Relaxed crystal structures

CoGa2O4 (P4122), relaxed in r2SCAN:
{"group": "P4_122", "cell": {"a": 5.892, "c": 8.233}, "sites": [["Co", "4a", 0, 0.2389, 0], ["Ga", "4b", 0.5, 0.2424, 0], ["Ga", "4c", 0.2571, 0.2571, 0.375], ["O", "8d", 0.992, 0.2625, 0.2515], ["O", "8d", 0.5153, 0.261, 0.2399]]}
